Relaxed structures: P63/mmc Hf(10-10) on R-3m MgCN2(01-12)

1 cell of Hf(10-10) on 1 of MgCN2(01-12), with [1-210] along [2-1-10]; the film is strained by +1.9% and +0.8% in the plane and −0.7% along its normal. The learned potential PET-MAD placed the film on the substrate, for up to three pairs of terminations. DFT then relaxed up to 6 Å on each side of the interface, with the rest of the substrate held and the rest of the film rigid, and the same atoms of each slab alone.

The interface (C7Hf10Mg7N14), relaxed in r2SCAN+rVV10:
38
Lattice="3.2429 0 0 0 5.0642 0 0 0 44.8" pbc="T T F"
N 1.62 2.479 7.166
C 1.621 1.314 7.492
Mg 3.241 3.781 7.606
N 1.621 0.133 7.86
N 3.242 3.556 9.738
Mg 1.62 4.945 10.101
C 3.242 2.411 10.152
N 3.242 1.263 10.564
N 1.621 4.582 12.283
Mg 0 0.911 12.736
C 1.621 3.443 12.736
N 1.621 2.304 13.189
N 0 0.556 14.893
Mg 1.621 1.949 15.346
C 0 4.481 15.346
N 0 3.343 15.799
N 1.621 1.594 17.502
C 1.621 0.456 17.955
Mg 0 2.988 17.955
N 1.621 4.381 18.408
N 0 2.619 20.113
C 0 1.489 20.584
Mg 1.622 4.028 20.561
N 0.001 0.36 21.057
N 1.622 3.628 22.693
C 1.622 2.513 23.18
Mg 0.001 4.991 23.256
N 1.623 1.372 23.649
Hf 1.623 1.325 25.857
Hf 0.002 3.93 26.763
Hf 0.003 1.387 28.608
Hf 1.624 3.918 29.452
Hf 1.625 1.379 31.313
Hf 0.004 3.911 32.193
Hf 3.239 1.381 34.046
Hf 1.618 3.916 34.938
Hf 1.613 1.381 36.73
Hf 3.231 3.918 37.571

The strained slab of P63/mmc Hf(10-10) alone (Hf10), relaxed in r2SCAN+rVV10:
10
Lattice="3.2429 0 0 0 5.0642 0 0 0 25.6" pbc="T T F"
Hf 1.638 1.37 6.986
Hf 0.015 3.901 7.816
Hf 0.016 1.369 9.618
Hf 1.636 3.901 10.488
Hf 1.639 1.368 12.358
Hf 0.018 3.9 13.238
Hf 0.009 1.37 15.091
Hf 1.631 3.905 15.983
Hf 1.626 1.37 17.775
Hf 0.002 3.906 18.616
